Relaxed structures from a DFT study of these cases:
- H2 adsorbed on Ru(0001), with a quarter layer of O in hcp hollows (2×2)
- the reaction H2 → H* + H* (on the surface's metal atoms) on Ru(0001), with a quarter layer of O in hcp hollows (2×2)
- the reaction H2 → H* + H* (with one H going to the surface's O) on Ru(0001), with a quarter layer of O in hcp hollows (2×2)

They can include metastable forms and reference structures, such as a clean host or a free molecule. Learned potentials proposed many of the starting structures, and made any amorphous part.

A slab (H2O4Ru64), relaxed in r2SCAN+rVV10 with the first 32 atoms held:
70
Lattice="10.788 0 0 -5.394 9.3427 0 0 0 22.5" pbc="T T F"
Ru 0 1.557 6
Ru 2.697 1.557 6
Ru 5.394 1.557 6
Ru 8.091 1.557 6
Ru -1.348 3.893 6
Ru 1.348 3.893 6
Ru 4.045 3.893 6
Ru 6.743 3.893 6
Ru -2.697 6.228 6
Ru 0 6.228 6
Ru 2.697 6.228 6
Ru 5.394 6.228 6
Ru -4.045 8.564 6
Ru -1.348 8.564 6
Ru 1.348 8.564 6
Ru 4.045 8.564 6
Ru 1.348 0.779 8.126
Ru 4.045 0.779 8.126
Ru 6.743 0.779 8.126
Ru 9.44 0.779 8.126
Ru 0 3.114 8.126
Ru 2.697 3.114 8.126
Ru 5.394 3.114 8.126
Ru 8.091 3.114 8.126
Ru -1.348 5.45 8.126
Ru 1.348 5.45 8.126
Ru 4.045 5.45 8.126
Ru 6.743 5.45 8.126
Ru -2.697 7.786 8.126
Ru 0 7.786 8.126
Ru 2.697 7.786 8.126
Ru 5.394 7.786 8.126
Ru -0.006 1.561 10.218
Ru 5.394 1.561 10.217
Ru -2.701 6.227 10.217
Ru 2.693 6.231 10.221
Ru 2.695 1.529 10.275
Ru 8.091 1.524 10.273
Ru -1.32 3.91 10.273
Ru 1.321 3.906 10.282
Ru 4.069 3.907 10.28
Ru 6.706 3.914 10.262
Ru -0.003 6.201 10.281
Ru 5.393 6.201 10.28
Ru -4.022 8.579 10.275
Ru -1.374 8.579 10.275
Ru 1.371 8.581 10.281
Ru 4.021 8.582 10.281
Ru 2.696 3.116 12.273
Ru 8.094 3.113 12.333
Ru -0.002 7.787 12.273
Ru 5.392 7.785 12.273
Ru 1.429 0.732 12.365
Ru 3.963 0.732 12.367
Ru 6.816 0.725 12.366
Ru 9.365 0.725 12.372
Ru 0.008 3.205 12.371
Ru 5.379 3.206 12.368
Ru -1.265 5.414 12.366
Ru 1.268 5.406 12.372
Ru 4.12 5.407 12.37
Ru 6.656 5.418 12.368
Ru -2.698 7.881 12.367
Ru 2.695 7.876 12.371
O 0.014 1.549 13.498
O 5.384 1.553 13.495
O -2.697 6.239 13.496
O 2.694 6.23 13.504
H 7.628 3.378 14.001
H 8.389 2.948 14.056

A slab (H2O4Ru64), relaxed in r2SCAN+rVV10 with the first 32 atoms held:
70
Lattice="10.788 0 0 -5.394 9.3427 0 0 0 22.5" pbc="T T F"
Ru 0 1.557 6
Ru 2.697 1.557 6
Ru 5.394 1.557 6
Ru 8.091 1.557 6
Ru -1.348 3.893 6
Ru 1.348 3.893 6
Ru 4.045 3.893 6
Ru 6.743 3.893 6
Ru -2.697 6.228 6
Ru 0 6.228 6
Ru 2.697 6.228 6
Ru 5.394 6.228 6
Ru -4.045 8.564 6
Ru -1.348 8.564 6
Ru 1.348 8.564 6
Ru 4.045 8.564 6
Ru 1.348 0.779 8.126
Ru 4.045 0.779 8.126
Ru 6.743 0.779 8.126
Ru 9.44 0.779 8.126
Ru 0 3.114 8.126
Ru 2.697 3.114 8.126
Ru 5.394 3.114 8.126
Ru 8.091 3.114 8.126
Ru -1.348 5.45 8.126
Ru 1.348 5.45 8.126
Ru 4.045 5.45 8.126
Ru 6.743 5.45 8.126
Ru -2.697 7.786 8.126
Ru 0 7.786 8.126
Ru 2.697 7.786 8.126
Ru 5.394 7.786 8.126
Ru -0.005 1.56 10.22
Ru 5.389 1.561 10.218
Ru -2.702 6.231 10.218
Ru 2.692 6.231 10.219
Ru 2.694 1.528 10.278
Ru 8.088 1.528 10.278
Ru -1.326 3.911 10.278
Ru 1.32 3.908 10.278
Ru 4.069 3.91 10.278
Ru 6.715 3.909 10.278
Ru -0.004 6.199 10.278
Ru 5.39 6.2 10.278
Ru -4.022 8.581 10.277
Ru -1.376 8.58 10.277
Ru 1.372 8.582 10.278
Ru 4.018 8.581 10.278
Ru 2.694 3.116 12.275
Ru 8.088 3.116 12.274
Ru -0.003 7.788 12.274
Ru 5.391 7.788 12.274
Ru 1.424 0.735 12.37
Ru 3.962 0.734 12.371
Ru 6.818 0.735 12.372
Ru 9.356 0.734 12.372
Ru -0.004 3.209 12.372
Ru 5.391 3.209 12.372
Ru -1.273 5.407 12.371
Ru 1.265 5.405 12.372
Ru 4.121 5.407 12.371
Ru 6.659 5.405 12.373
Ru -2.699 7.88 12.371
Ru 2.694 7.879 12.371
O -0.004 1.559 13.497
O 5.388 1.56 13.498
O -2.701 6.231 13.5
O 2.693 6.231 13.499
H 2.159 0.334 15.376
H 2.05 0.435 16.106

A slab (H2O4Ru64), relaxed in r2SCAN+rVV10 with the first 32 atoms held:
70
Lattice="10.788 0 0 -5.394 9.3427 0 0 0 22.5" pbc="T T F"
Ru 0 1.557 6
Ru 2.697 1.557 6
Ru 5.394 1.557 6
Ru 8.091 1.557 6
Ru -1.348 3.893 6
Ru 1.348 3.893 6
Ru 4.045 3.893 6
Ru 6.743 3.893 6
Ru -2.697 6.228 6
Ru 0 6.228 6
Ru 2.697 6.228 6
Ru 5.394 6.228 6
Ru -4.045 8.564 6
Ru -1.348 8.564 6
Ru 1.348 8.564 6
Ru 4.045 8.564 6
Ru 1.348 0.779 8.126
Ru 4.045 0.779 8.126
Ru 6.743 0.779 8.126
Ru 9.44 0.779 8.126
Ru 0 3.114 8.126
Ru 2.697 3.114 8.126
Ru 5.394 3.114 8.126
Ru 8.091 3.114 8.126
Ru -1.348 5.45 8.126
Ru 1.348 5.45 8.126
Ru 4.045 5.45 8.126
Ru 6.743 5.45 8.126
Ru -2.697 7.786 8.126
Ru 0 7.786 8.126
Ru 2.697 7.786 8.126
Ru 5.394 7.786 8.126
Ru -0.002 1.562 10.217
Ru 5.386 1.563 10.217
Ru -2.702 6.233 10.221
Ru 2.692 6.231 10.217
Ru 2.693 1.52 10.262
Ru 8.088 1.532 10.275
Ru -1.327 3.911 10.28
Ru 1.319 3.913 10.274
Ru 4.07 3.915 10.272
Ru 6.716 3.909 10.28
Ru -0.003 6.203 10.281
Ru 5.388 6.203 10.282
Ru -4.026 8.584 10.281
Ru -1.373 8.582 10.28
Ru 1.37 8.582 10.275
Ru 4.019 8.581 10.275
Ru 2.691 3.126 12.331
Ru 8.088 3.118 12.274
Ru -0.005 7.79 12.273
Ru 5.392 7.79 12.273
Ru 1.416 0.725 12.369
Ru 3.972 0.725 12.368
Ru 6.82 0.737 12.367
Ru 9.354 0.736 12.367
Ru -0.013 3.21 12.366
Ru 5.401 3.209 12.366
Ru -1.275 5.408 12.372
Ru 1.262 5.417 12.37
Ru 4.125 5.417 12.371
Ru 6.661 5.408 12.371
Ru -2.701 7.878 12.37
Ru 2.693 7.885 12.366
O -0.015 1.557 13.496
O 5.399 1.558 13.496
O -2.702 6.233 13.503
O 2.693 6.25 13.498
H 2.667 2.575 13.992
H 2.754 3.445 14.054

A slab (H2O4Ru64), relaxed in r2SCAN+rVV10 with the first 32 atoms held:
70
Lattice="10.788 0 0 -5.394 9.3427 0 0 0 22.5" pbc="T T F"
Ru 0 1.557 6
Ru 2.697 1.557 6
Ru 5.394 1.557 6
Ru 8.091 1.557 6
Ru -1.348 3.893 6
Ru 1.348 3.893 6
Ru 4.045 3.893 6
Ru 6.743 3.893 6
Ru -2.697 6.228 6
Ru 0 6.228 6
Ru 2.697 6.228 6
Ru 5.394 6.228 6
Ru -4.045 8.564 6
Ru -1.348 8.564 6
Ru 1.348 8.564 6
Ru 4.045 8.564 6
Ru 1.348 0.779 8.126
Ru 4.045 0.779 8.126
Ru 6.743 0.779 8.126
Ru 9.44 0.779 8.126
Ru 0 3.114 8.126
Ru 2.697 3.114 8.126
Ru 5.394 3.114 8.126
Ru 8.091 3.114 8.126
Ru -1.348 5.45 8.126
Ru 1.348 5.45 8.126
Ru 4.045 5.45 8.126
Ru 6.743 5.45 8.126
Ru -2.697 7.786 8.126
Ru 0 7.786 8.126
Ru 2.697 7.786 8.126
Ru 5.394 7.786 8.126
Ru -0.005 1.56 10.219
Ru 5.39 1.56 10.218
Ru -2.702 6.231 10.219
Ru 2.692 6.231 10.219
Ru 2.694 1.528 10.277
Ru 8.088 1.529 10.279
Ru -1.326 3.91 10.278
Ru 1.321 3.908 10.278
Ru 4.069 3.91 10.278
Ru 6.715 3.909 10.278
Ru -0.003 6.2 10.279
Ru 5.39 6.2 10.278
Ru -4.023 8.581 10.277
Ru -1.376 8.58 10.277
Ru 1.372 8.582 10.278
Ru 4.018 8.58 10.278
Ru 2.694 3.115 12.274
Ru 8.088 3.116 12.275
Ru -0.002 7.787 12.274
Ru 5.392 7.787 12.274
Ru 1.424 0.735 12.37
Ru 3.962 0.734 12.371
Ru 6.818 0.735 12.372
Ru 9.357 0.733 12.373
Ru -0.003 3.208 12.373
Ru 5.391 3.208 12.372
Ru -1.273 5.406 12.371
Ru 1.265 5.405 12.373
Ru 4.121 5.406 12.371
Ru 6.659 5.405 12.372
Ru -2.7 7.88 12.373
Ru 2.694 7.879 12.371
O -0.003 1.558 13.499
O 5.388 1.558 13.5
O -2.701 6.228 13.499
O 2.693 6.23 13.5
H -2.376 8.84 15.461
H -2.739 8.617 16.071

A slab (H2O4Ru64), relaxed in r2SCAN+rVV10 with the first 32 atoms held:
70
Lattice="10.788 0 0 -5.394 9.3427 0 0 0 22.5" pbc="T T F"
Ru 0 1.557 6
Ru 2.697 1.557 6
Ru 5.394 1.557 6
Ru 8.091 1.557 6
Ru -1.348 3.893 6
Ru 1.348 3.893 6
Ru 4.045 3.893 6
Ru 6.743 3.893 6
Ru -2.697 6.228 6
Ru 0 6.228 6
Ru 2.697 6.228 6
Ru 5.394 6.228 6
Ru -4.045 8.564 6
Ru -1.348 8.564 6
Ru 1.348 8.564 6
Ru 4.045 8.564 6
Ru 1.348 0.779 8.126
Ru 4.045 0.779 8.126
Ru 6.743 0.779 8.126
Ru 9.44 0.779 8.126
Ru 0 3.114 8.126
Ru 2.697 3.114 8.126
Ru 5.394 3.114 8.126
Ru 8.091 3.114 8.126
Ru -1.348 5.45 8.126
Ru 1.348 5.45 8.126
Ru 4.045 5.45 8.126
Ru 6.743 5.45 8.126
Ru -2.697 7.786 8.126
Ru 0 7.786 8.126
Ru 2.697 7.786 8.126
Ru 5.394 7.786 8.126
Ru -0.004 1.56 10.219
Ru 5.389 1.557 10.223
Ru -2.699 6.233 10.223
Ru 2.694 6.23 10.216
Ru 2.69 1.532 10.273
Ru 8.086 1.529 10.273
Ru -1.327 3.911 10.273
Ru 1.323 3.91 10.265
Ru 4.069 3.911 10.267
Ru 6.717 3.908 10.276
Ru -0.001 6.201 10.268
Ru 5.391 6.199 10.267
Ru -4.027 8.583 10.273
Ru -1.372 8.578 10.259
Ru 1.372 8.579 10.268
Ru 4.017 8.578 10.265
Ru 2.695 3.13 12.286
Ru 8.088 3.116 12.271
Ru -0.014 7.794 12.262
Ru 5.38 7.78 12.286
Ru 3.994 0.73 12.393
Ru 6.824 0.727 12.365
Ru 9.35 0.734 12.364
Ru 1.395 0.752 12.448
Ru -0.006 3.215 12.364
Ru 5.391 3.208 12.369
Ru -1.263 5.405 12.364
Ru 1.272 5.404 12.364
Ru 4.124 5.405 12.363
Ru 6.66 5.406 12.369
Ru -2.68 7.854 12.393
Ru 2.699 7.875 12.364
H 2.679 1.648 13.428
H -4.133 8.533 13.427
O -0.098 1.614 13.522
O 5.447 1.564 13.504
O -2.677 6.18 13.504
O 2.697 6.229 13.496

A slab (H2O4Ru64), relaxed in r2SCAN+rVV10 with the first 32 atoms held:
70
Lattice="10.788 0 0 -5.394 9.3427 0 0 0 22.5" pbc="T T F"
Ru 0 1.557 6
Ru 2.697 1.557 6
Ru 5.394 1.557 6
Ru 8.091 1.557 6
Ru -1.348 3.893 6
Ru 1.348 3.893 6
Ru 4.045 3.893 6
Ru 6.743 3.893 6
Ru -2.697 6.228 6
Ru 0 6.228 6
Ru 2.697 6.228 6
Ru 5.394 6.228 6
Ru -4.045 8.564 6
Ru -1.348 8.564 6
Ru 1.348 8.564 6
Ru 4.045 8.564 6
Ru 1.348 0.779 8.126
Ru 4.045 0.779 8.126
Ru 6.743 0.779 8.126
Ru 9.44 0.779 8.126
Ru 0 3.114 8.126
Ru 2.697 3.114 8.126
Ru 5.394 3.114 8.126
Ru 8.091 3.114 8.126
Ru -1.348 5.45 8.126
Ru 1.348 5.45 8.126
Ru 4.045 5.45 8.126
Ru 6.743 5.45 8.126
Ru -2.697 7.786 8.126
Ru 0 7.786 8.126
Ru 2.697 7.786 8.126
Ru 5.394 7.786 8.126
Ru -0.005 1.56 10.22
Ru 5.389 1.56 10.218
Ru -2.702 6.231 10.218
Ru 2.692 6.232 10.219
Ru 2.693 1.528 10.278
Ru 8.088 1.529 10.279
Ru -1.326 3.911 10.279
Ru 1.321 3.908 10.278
Ru 4.069 3.91 10.278
Ru 6.715 3.909 10.278
Ru -0.004 6.2 10.279
Ru 5.391 6.2 10.278
Ru -4.022 8.582 10.277
Ru -1.376 8.58 10.277
Ru 1.372 8.582 10.278
Ru 4.018 8.581 10.278
Ru 2.694 3.116 12.274
Ru 8.088 3.116 12.275
Ru -0.003 7.787 12.275
Ru 5.392 7.787 12.274
Ru 1.424 0.734 12.37
Ru 3.962 0.734 12.371
Ru 6.818 0.735 12.373
Ru 9.357 0.734 12.373
Ru -0.003 3.207 12.373
Ru 5.391 3.208 12.372
Ru -1.273 5.406 12.373
Ru 1.265 5.405 12.372
Ru 4.121 5.407 12.372
Ru 6.66 5.405 12.372
Ru -2.7 7.879 12.371
Ru 2.694 7.879 12.371
O -0.002 1.558 13.499
O 5.388 1.559 13.499
O -2.701 6.231 13.5
O 2.692 6.231 13.499
H -2.801 9.34 15.464
H -2.743 9.272 16.203

A slab (H2O4Ru64), relaxed in r2SCAN+rVV10 with the first 32 atoms held:
70
Lattice="10.788 0 0 -5.394 9.3427 0 0 0 22.5" pbc="T T F"
Ru 0 1.557 6
Ru 2.697 1.557 6
Ru 5.394 1.557 6
Ru 8.091 1.557 6
Ru -1.348 3.893 6
Ru 1.348 3.893 6
Ru 4.045 3.893 6
Ru 6.743 3.893 6
Ru -2.697 6.228 6
Ru 0 6.228 6
Ru 2.697 6.228 6
Ru 5.394 6.228 6
Ru -4.045 8.564 6
Ru -1.348 8.564 6
Ru 1.348 8.564 6
Ru 4.045 8.564 6
Ru 1.348 0.779 8.126
Ru 4.045 0.779 8.126
Ru 6.743 0.779 8.126
Ru 9.44 0.779 8.126
Ru 0 3.114 8.126
Ru 2.697 3.114 8.126
Ru 5.394 3.114 8.126
Ru 8.091 3.114 8.126
Ru -1.348 5.45 8.126
Ru 1.348 5.45 8.126
Ru 4.045 5.45 8.126
Ru 6.743 5.45 8.126
Ru -2.697 7.786 8.126
Ru 0 7.786 8.126
Ru 2.697 7.786 8.126
Ru 5.394 7.786 8.126
Ru -0.004 1.559 10.218
Ru 5.392 1.561 10.227
Ru -2.701 6.231 10.218
Ru 2.691 6.23 10.22
Ru 2.695 1.529 10.273
Ru 8.093 1.531 10.263
Ru -1.327 3.909 10.268
Ru 1.322 3.906 10.269
Ru 4.065 3.909 10.267
Ru 6.72 3.911 10.264
Ru -0.005 6.202 10.269
Ru 5.392 6.196 10.277
Ru -4.02 8.581 10.266
Ru -1.375 8.582 10.273
Ru 1.369 8.578 10.266
Ru 4.016 8.583 10.277
Ru 2.699 3.118 12.267
Ru 8.083 3.112 12.262
Ru 0.001 7.791 12.267
Ru 5.405 7.795 12.318
Ru 1.424 0.732 12.367
Ru 3.962 0.734 12.369
Ru 6.813 0.742 12.359
Ru 9.363 0.757 12.402
Ru 0 3.212 12.361
Ru 5.395 3.199 12.359
Ru -1.267 5.405 12.361
Ru 1.257 5.4 12.359
Ru 4.102 5.391 12.4
Ru 6.685 5.398 12.402
Ru -2.701 7.88 12.369
Ru 2.672 7.868 12.399
H 5.401 6.33 13.428
H 4.135 8.527 13.429
O 0.027 1.605 13.506
O 5.388 1.558 13.496
O -2.644 6.233 13.506
O 2.628 6.191 13.511

A slab (H2O4Ru64), relaxed in r2SCAN+rVV10 with the first 32 atoms held:
70
Lattice="10.788 0 0 -5.394 9.3427 0 0 0 22.5" pbc="T T F"
Ru 0 1.557 6
Ru 2.697 1.557 6
Ru 5.394 1.557 6
Ru 8.091 1.557 6
Ru -1.348 3.893 6
Ru 1.348 3.893 6
Ru 4.045 3.893 6
Ru 6.743 3.893 6
Ru -2.697 6.228 6
Ru 0 6.228 6
Ru 2.697 6.228 6
Ru 5.394 6.228 6
Ru -4.045 8.564 6
Ru -1.348 8.564 6
Ru 1.348 8.564 6
Ru 4.045 8.564 6
Ru 1.348 0.779 8.126
Ru 4.045 0.779 8.126
Ru 6.743 0.779 8.126
Ru 9.44 0.779 8.126
Ru 0 3.114 8.126
Ru 2.697 3.114 8.126
Ru 5.394 3.114 8.126
Ru 8.091 3.114 8.126
Ru -1.348 5.45 8.126
Ru 1.348 5.45 8.126
Ru 4.045 5.45 8.126
Ru 6.743 5.45 8.126
Ru -2.697 7.786 8.126
Ru 0 7.786 8.126
Ru 2.697 7.786 8.126
Ru 5.394 7.786 8.126
Ru 2.683 1.533 10.242
Ru -0.001 1.558 10.218
Ru 5.391 1.556 10.244
Ru 4.057 3.918 10.244
Ru -2.71 6.235 10.216
Ru 2.694 6.232 10.221
Ru 1.357 8.568 10.25
Ru 8.091 1.545 10.267
Ru -1.333 3.902 10.284
Ru 1.326 3.907 10.292
Ru 6.735 3.914 10.263
Ru 0 6.213 10.284
Ru 5.395 6.2 10.277
Ru -4.018 8.577 10.277
Ru -1.368 8.563 10.267
Ru 4.024 8.581 10.27
Ru 6.772 0.741 12.32
Ru 4.014 0.784 12.331
Ru 2.744 3.088 12.274
Ru 5.364 3.149 12.322
Ru 8.053 3.108 12.306
Ru 0.003 7.839 12.278
Ru 5.388 7.791 12.272
Ru 1.394 0.729 12.357
Ru 9.367 0.732 12.4
Ru -0.006 3.211 12.382
Ru -1.281 5.41 12.372
Ru 1.261 5.413 12.38
Ru 4.112 5.445 12.358
Ru 6.651 5.403 12.368
Ru -2.704 7.891 12.37
Ru 2.691 7.869 12.357
H 7.977 1.635 13.432
O 0.028 1.566 13.513
O -2.709 6.238 13.485
O 2.685 6.241 13.504
O 4.044 2.34 13.852
H 4.049 2.334 14.814
